Relaxed structures from a DFT study of these cases:
- the reaction La* + F* + Hacnac(g) → La(acnac)* + HF(g) (acnac = 4-iminopent-2-en-2-olate) at a top La atom (originally bonded to 9 F) on LaF3(0001)
- the reaction La(acnac)* + 2 F* → La vacancy + LaF2(acnac)(g) (acnac = 4-iminopent-2-en-2-olate) at a top La atom (originally bonded to 9 F) on LaF3(0001)
- the reaction La* + 3 F* → La vacancy + LaF3(g) at a top La atom (originally bonded to 9 F) on LaF3(0001)
- the reaction La* + 3 F* + Hacnac(g) → La vacancy + LaF2(acnac)(g) + HF(g) (acnac = 4-iminopent-2-en-2-olate) at a top La atom (originally bonded to 9 F) on LaF3(0001)
- the etch reaction LaF3(s) + Hacnac(g) → LaF2(acnac)(g) + HF(g) (acnac = 4-iminopent-2-en-2-olate) of bulk LaF3 (P-3c1)
- a top La atom (originally bonded to 9 F) carrying 1 acnac (the surface has 1 F fewer; acnac = 4-iminopent-2-en-2-olate) on LaF3(0001)

They can include metastable forms and reference structures, such as a clean host or a free molecule. Learned potentials proposed many of the starting structures, and made any amorphous part.

A slab (C5F80H8La27NO), relaxed in r2SCAN+rVV10 with the first 24 atoms held:
122
Lattice="12.3864 0 0 6.1932 10.727 0 0 0 30" pbc="T T F"
F 9.851 0.834 6.003
F 6.738 0.966 6.004
F 1.99 1.778 6.003
F 3.66 4.408 6.004
F 12.938 4.535 6
F 8.18 5.353 6.004
F 9.845 7.982 6
F 6.738 8.114 6.003
F 14.376 8.937 6
F 10.323 3.577 6.57
F 16.513 7.152 6.57
F 10.322 10.725 6.57
F 0 0 7.025
F 6.193 3.575 7.03
F 12.386 7.151 7.018
La 8.314 2.275 7.205
La 4.007 2.389 7.205
La 12.455 2.486 7.204
La 14.505 5.848 7.205
La 10.198 5.968 7.205
La 6.259 6.062 7.205
La 8.312 9.424 7.204
La 16.392 9.543 7.204
La 12.455 9.638 7.205
F 8.26 0 8.023
F 2.063 3.575 8.024
F 8.255 7.152 8.028
F 2.287 0.912 8.4
F 5.84 1.136 8.428
F 10.453 1.531 8.407
F 8.484 4.485 8.413
F 12.028 4.708 8.408
F 4.258 5.107 8.401
F 14.677 8.063 8.417
F 5.838 8.287 8.405
F 10.453 8.678 8.412
F 8.082 2.165 9.609
F 12.651 2.322 9.602
F 4.026 2.65 9.596
F 14.268 5.744 9.597
F 6.458 5.902 9.599
F 10.239 6.221 9.606
F 8.07 9.343 9.609
F 12.666 9.477 9.607
F 16.437 9.801 9.603
F 4.14 0.001 10.336
F 16.511 7.156 10.347
F 10.313 3.575 10.36
La 2.111 1.191 10.822
La 10.303 1.226 10.834
La 12.369 4.725 10.837
La 4.103 4.802 10.814
La 8.294 4.777 10.839
La 6.176 8.303 10.826
La 6.191 1.134 10.873
La 10.315 8.384 10.856
La 14.484 8.351 10.855
F 6.188 3.567 11.004
F 12.392 7.145 11.015
F 6.198 10.724 11.026
F 2.069 3.572 11.258
F 8.26 7.159 11.258
F 14.464 10.722 11.288
F 4.177 2.064 12.041
F 12.116 2.504 12.048
F 5.934 6.055 12.043
F 14.682 6.138 12.037
F 8.455 2.54 12.063
F 10.363 5.667 12.059
F 16.552 9.241 12.051
F 8.529 9.738 12.07
F 12.118 9.656 12.062
F 1.84 1.399 13.247
F 4.071 4.473 13.235
F 6.468 8.47 13.239
F 10.334 0.91 13.253
F 8.024 4.928 13.257
F 12.658 4.883 13.263
F 10.299 8.037 13.273
F 14.219 8.476 13.309
F 6.405 1.316 13.379
F 4.155 7.142 13.634
F 10.319 3.579 13.655
F 4.139 0.004 13.766
La 4.071 2.294 14.422
La 6.109 6.025 14.446
La 14.576 6.008 14.432
La 16.522 9.411 14.444
La 8.372 2.445 14.461
La 12.282 2.445 14.456
La 10.32 5.844 14.469
La 8.357 9.577 14.475
La 12.293 9.58 14.602
F 6.19 3.588 14.849
F 8.307 0.02 14.863
F 14.439 3.592 14.948
F 8.247 7.129 14.909
F 12.408 7.11 14.898
F 18.57 10.725 14.855
F 2.503 0.907 15.675
F 10.336 1.81 15.685
F 11.833 4.447 15.687
F 8.771 4.46 15.685
F 4.161 5.345 15.661
F 15.105 7.94 15.713
F 5.7 8.056 15.661
F 10.233 8.887 15.706
O 5.543 0.954 15.969
N 13.021 9.317 17.015
H 5.021 3.32 17.051
H 13.632 8.511 17.117
C 5.424 1.207 17.25
H 3.587 2.298 17.322
C 4.64 2.447 17.59
C 12.883 9.958 18.133
C 5.949 0.447 18.26
H 4.672 2.673 18.654
H 14.07 8.526 19.227
H 5.814 0.823 19.265
C 13.51 9.443 19.401
H 14.179 10.194 19.826
H 12.736 9.248 20.148

A slab (C5F80H8La27NO), relaxed in r2SCAN+rVV10 with the first 24 atoms held:
122
Lattice="12.3864 0 0 6.1932 10.727 0 0 0 30" pbc="T T F"
F 9.851 0.834 6.003
F 6.738 0.966 6.004
F 1.99 1.778 6.003
F 3.66 4.408 6.004
F 12.938 4.535 6
F 8.18 5.353 6.004
F 9.845 7.982 6
F 6.738 8.114 6.003
F 14.376 8.937 6
F 10.323 3.577 6.57
F 16.513 7.152 6.57
F 10.322 10.725 6.57
F 0 0 7.025
F 6.193 3.575 7.03
F 12.386 7.151 7.018
La 8.314 2.275 7.205
La 4.007 2.389 7.205
La 12.455 2.486 7.204
La 14.505 5.848 7.205
La 10.198 5.968 7.205
La 6.259 6.062 7.205
La 8.312 9.424 7.204
La 16.392 9.543 7.204
La 12.455 9.638 7.205
F 14.45 3.578 8.018
F 8.258 7.151 8.019
F 14.451 10.725 8.02
F 2.281 0.905 8.414
F 5.837 1.144 8.43
F 10.461 1.523 8.411
F 8.481 4.481 8.413
F 12.023 4.717 8.409
F 4.265 5.105 8.424
F 14.673 8.058 8.399
F 5.838 8.301 8.404
F 10.457 8.67 8.401
F 8.093 2.154 9.608
F 12.664 2.356 9.608
F 4.005 2.647 9.604
F 14.264 5.749 9.6
F 6.483 5.942 9.601
F 10.219 6.216 9.606
F 8.096 9.306 9.61
F 12.658 9.478 9.6
F 16.407 9.787 9.6
F 4.134 0.01 10.345
F 10.31 3.567 10.37
F 4.131 7.143 10.355
La 10.286 1.216 10.836
La 12.363 4.724 10.836
La 8.298 4.786 10.839
La 6.18 8.3 10.825
La 14.495 8.346 10.813
La 10.29 8.384 10.824
La 2.12 1.216 10.856
La 6.173 1.168 10.874
F 6.191 3.587 10.938
La 4.092 4.787 10.858
F 0.006 -0.001 10.965
F 12.383 7.155 10.996
F 14.441 3.585 11.286
F 8.26 7.16 11.28
F 14.439 10.719 11.279
F 5.918 6.03 12.05
F 14.669 6.148 12.04
F 16.573 9.264 12.043
F 12.083 9.654 12.045
F 4.21 2.11 12.062
F 12.103 2.468 12.061
F 8.41 2.567 12.065
F 10.381 5.667 12.054
F 8.509 9.75 12.073
F 10.216 0.906 13.248
F 6.495 8.413 13.236
F 14.208 8.511 13.235
F 1.852 1.429 13.273
F 4.04 4.501 13.316
F 12.663 4.859 13.266
F 8.063 5.003 13.26
F 10.291 8.045 13.253
F 6.443 1.232 13.383
F 16.52 7.179 13.63
F 10.317 3.563 13.654
F 4.131 0.002 13.767
La 6.098 6.048 14.445
La 14.565 6.023 14.432
La 16.496 9.431 14.444
La 12.286 9.538 14.427
La 8.377 2.418 14.463
La 12.305 2.467 14.467
La 10.288 5.831 14.461
La 8.354 9.565 14.475
La 4.095 2.274 14.599
F 6.225 3.598 14.748
F 12.364 0.002 14.754
F 12.387 7.122 14.848
F 14.424 3.623 15.001
F 8.245 7.137 14.972
F 14.454 10.711 14.952
F 2.461 0.815 15.704
F 10.355 1.769 15.676
F 8.774 4.427 15.687
F 11.806 4.472 15.691
F 4.137 5.555 15.717
F 5.682 8.106 15.655
F 14.94 8.055 15.661
F 10.321 8.856 15.68
O 5.642 0.749 15.976
N 4.282 3.062 16.999
H 3.895 3.998 17.09
H 13.62 9.833 17.073
C 5.811 0.527 17.256
H 12.008 9.12 17.339
C 12.672 9.951 17.607
C 4.766 2.633 18.122
C 5.436 1.378 18.261
H 12.877 9.87 18.672
H 4.151 4.402 19.191
H 5.695 1.081 19.269
C 4.642 3.449 19.381
H 5.628 3.636 19.812
H 4.067 2.898 20.128

A slab (C5F80H8La27NO), relaxed in r2SCAN+rVV10 with the first 24 atoms held:
122
Lattice="12.3864 0 0 6.1932 10.727 0 0 0 30" pbc="T T F"
F 9.851 0.834 6.003
F 6.738 0.966 6.004
F 1.99 1.778 6.003
F 3.66 4.408 6.004
F 12.938 4.535 6
F 8.18 5.353 6.004
F 9.845 7.982 6
F 6.738 8.114 6.003
F 14.376 8.937 6
F 10.323 3.577 6.57
F 16.513 7.152 6.57
F 10.322 10.725 6.57
F 0 0 7.025
F 6.193 3.575 7.03
F 12.386 7.151 7.018
La 8.314 2.275 7.205
La 4.007 2.389 7.205
La 12.455 2.486 7.204
La 14.505 5.848 7.205
La 10.198 5.968 7.205
La 6.259 6.062 7.205
La 8.312 9.424 7.204
La 16.392 9.543 7.204
La 12.455 9.638 7.205
F 14.45 3.578 8.012
F 8.259 7.151 8.013
F 14.451 10.725 8.014
F 2.275 0.9 8.415
F 5.835 1.151 8.433
F 10.468 1.519 8.411
F 8.477 4.477 8.416
F 12.022 4.723 8.41
F 4.271 5.103 8.426
F 14.668 8.054 8.4
F 5.837 8.308 8.405
F 10.464 8.668 8.403
F 8.108 2.135 9.608
F 12.67 2.374 9.609
F 3.981 2.644 9.605
F 14.275 5.736 9.602
F 6.49 5.962 9.6
F 10.205 6.213 9.607
F 8.107 9.292 9.61
F 12.664 9.494 9.602
F 16.387 9.783 9.601
F 4.133 0.011 10.356
F 10.307 3.567 10.382
F 4.132 7.141 10.366
La 10.282 1.212 10.835
La 12.365 4.722 10.837
La 8.295 4.791 10.841
La 6.185 8.297 10.825
La 14.496 8.35 10.813
La 10.287 8.382 10.825
La 2.119 1.221 10.856
La 6.179 1.165 10.875
F 6.191 3.586 10.882
La 4.087 4.781 10.858
F 6.2 10.725 10.925
F 12.383 7.155 10.967
F 14.439 3.586 11.298
F 8.262 7.159 11.29
F 14.439 10.717 11.293
F 5.919 6.003 12.05
F 14.655 6.159 12.042
F 16.595 9.273 12.046
F 12.08 9.637 12.048
F 4.232 2.123 12.062
F 12.098 2.444 12.063
F 8.384 2.581 12.066
F 10.398 5.672 12.058
F 8.489 9.764 12.075
F 10.171 0.906 13.245
F 6.518 8.372 13.234
F 14.226 8.538 13.236
F 1.876 1.468 13.272
F 4.015 4.502 13.32
F 12.679 4.827 13.267
F 8.078 5.027 13.265
F 10.256 8.048 13.254
F 6.453 1.209 13.387
F 16.52 7.182 13.628
F 10.316 3.561 13.654
F 4.128 -0.001 13.768
La 14.568 6.016 14.433
La 6.1 6.054 14.446
La 16.482 9.435 14.445
La 12.288 9.542 14.43
La 8.38 2.408 14.465
La 12.314 2.475 14.468
La 10.277 5.83 14.464
La 8.354 9.551 14.476
La 4.086 2.272 14.599
F 12.364 0.001 14.693
F 6.222 3.596 14.723
F 12.385 7.12 14.811
F 14.426 3.628 15.035
F 8.243 7.131 15.012
F 14.45 10.711 14.988
F 2.445 0.805 15.7
F 10.372 1.758 15.672
F 8.771 4.412 15.69
F 11.8 4.481 15.692
F 4.146 5.563 15.72
F 14.93 8.047 15.662
F 5.68 8.125 15.651
F 10.329 8.849 15.681
O 5.63 0.749 15.981
N 4.278 3.066 16.997
H 3.891 4.002 17.087
H 13.606 9.834 17.087
C 5.794 0.525 17.262
H 11.994 9.118 17.339
C 12.654 9.949 17.614
C 4.75 2.632 18.124
C 5.415 1.375 18.266
H 12.851 9.866 18.681
H 4.12 4.396 19.193
H 5.669 1.076 19.274
C 4.616 3.446 19.383
H 5.599 3.637 19.819
H 4.04 2.89 20.127

A slab (C5F80H8La27NO), relaxed in r2SCAN+rVV10 with the first 24 atoms held:
122
Lattice="12.3864 0 0 6.1932 10.727 0 0 0 30" pbc="T T F"
F 9.851 0.834 6.003
F 6.738 0.966 6.004
F 1.99 1.778 6.003
F 3.66 4.408 6.004
F 12.938 4.535 6
F 8.18 5.353 6.004
F 9.845 7.982 6
F 6.738 8.114 6.003
F 14.376 8.937 6
F 10.323 3.577 6.57
F 16.513 7.152 6.57
F 10.322 10.725 6.57
F 0 0 7.025
F 6.193 3.575 7.03
F 12.386 7.151 7.018
La 8.314 2.275 7.205
La 4.007 2.389 7.205
La 12.455 2.486 7.204
La 14.505 5.848 7.205
La 10.198 5.968 7.205
La 6.259 6.062 7.205
La 8.312 9.424 7.204
La 16.392 9.543 7.204
La 12.455 9.638 7.205
F 14.446 3.581 8
F 8.262 7.153 8.008
F 14.451 10.72 8.008
F 2.25 0.894 8.426
F 5.847 1.174 8.429
F 10.486 1.505 8.408
F 8.47 4.472 8.411
F 12.023 4.725 8.421
F 4.278 5.09 8.397
F 14.656 8.048 8.408
F 5.848 8.33 8.396
F 10.47 8.663 8.406
F 8.179 2.108 9.604
F 12.661 2.403 9.627
F 3.911 2.615 9.598
F 14.306 5.713 9.608
F 6.479 6.016 9.584
F 10.2 6.188 9.604
F 8.145 9.293 9.637
F 12.651 9.519 9.609
F 16.372 9.759 9.61
F 4.14 0.028 10.377
F 4.133 7.133 10.365
F 10.306 3.557 10.469
F 6.178 3.586 10.58
La 10.299 1.191 10.827
La 4.084 4.769 10.802
La 8.272 4.795 10.82
La 6.19 8.284 10.807
La 10.291 8.383 10.824
La 14.499 8.353 10.821
F 6.211 10.704 10.787
La 2.112 1.223 10.888
La 6.206 1.18 10.852
La 12.379 4.72 10.852
F 12.392 7.165 10.879
F 8.291 7.164 11.189
F 14.425 10.699 11.23
F 14.43 3.583 11.289
F 5.929 5.884 12.037
F 4.332 2.168 12.061
F 12.12 2.343 12.103
F 8.197 2.657 12.071
F 10.508 5.709 12.069
F 14.607 6.231 12.061
F 16.632 9.206 12.077
F 12.04 9.612 12.08
F 8.57 9.849 12.16
F 9.77 0.816 13.14
F 6.806 8.123 13.138
F 3.773 4.527 13.175
F 8.252 5.306 13.183
F 12.697 4.777 13.339
F 10.288 8.087 13.341
F 14.246 8.557 13.313
F 6.439 1.063 13.404
F 2.052 1.624 13.37
F 10.284 3.445 13.724
F 4.272 7.173 13.773
F 18.469 10.661 13.771
F 6.292 3.713 13.982
F 4.072 0.178 14.162
La 14.648 5.996 14.445
La 6.318 6.095 14.429
La 12.189 9.493 14.434
La 8.292 2.29 14.47
La 12.394 2.366 14.511
La 4.24 2.566 14.539
La 10.325 5.749 14.46
La 16.43 9.528 14.478
La 8.218 9.562 14.542
F 12.419 7.085 14.838
F 14.45 3.654 15.157
F 8.383 7.164 15.167
F 14.27 10.573 15.16
F 10.459 1.243 15.524
F 5.983 8.481 15.519
F 8.531 4.425 15.579
F 4.437 5.093 15.552
F 1.216 0.666 15.826
F 11.672 4.325 15.769
F 15.121 7.893 15.752
F 10.36 8.999 15.812
O 6.272 1.965 16.009
H 2.584 1.539 16.835
N 3.59 1.695 16.823
H 8.577 1.119 17.183
C 6.5 1.686 17.267
H 8.284 2.837 17.508
C 7.928 1.821 17.715
C 4.138 1.224 17.904
C 5.539 1.289 18.16
H 2.235 0.647 18.738
H 8.041 1.634 18.78
C 3.297 0.584 18.974
H 9.768 10.259 19.076
H 5.871 1.016 19.153
H 3.478 1.058 19.941

A molecule (C5F2H8LaNO), relaxed in r2SCAN+rVV10:
18
C5F2H8LaNO
La -2.247 1.693 0.905
F -4.24 1.214 0.345
F -1.99 3.01 2.553
O -0.567 1.572 -0.703
C 0.402 0.807 -1.06
C 1.199 1.276 -2.241
C 0.73 -0.381 -0.428
C 0.081 -0.958 0.692
C 0.656 -2.267 1.166
N -0.954 -0.436 1.315
H 0.532 1.4 -3.097
H 1.618 2.26 -2.023
H 2.002 0.592 -2.504
H 1.57 -0.933 -0.828
H 1.709 -2.146 1.423
H 0.125 -2.652 2.036
H 0.606 -3.01 0.368
H -1.231 -1.042 2.083
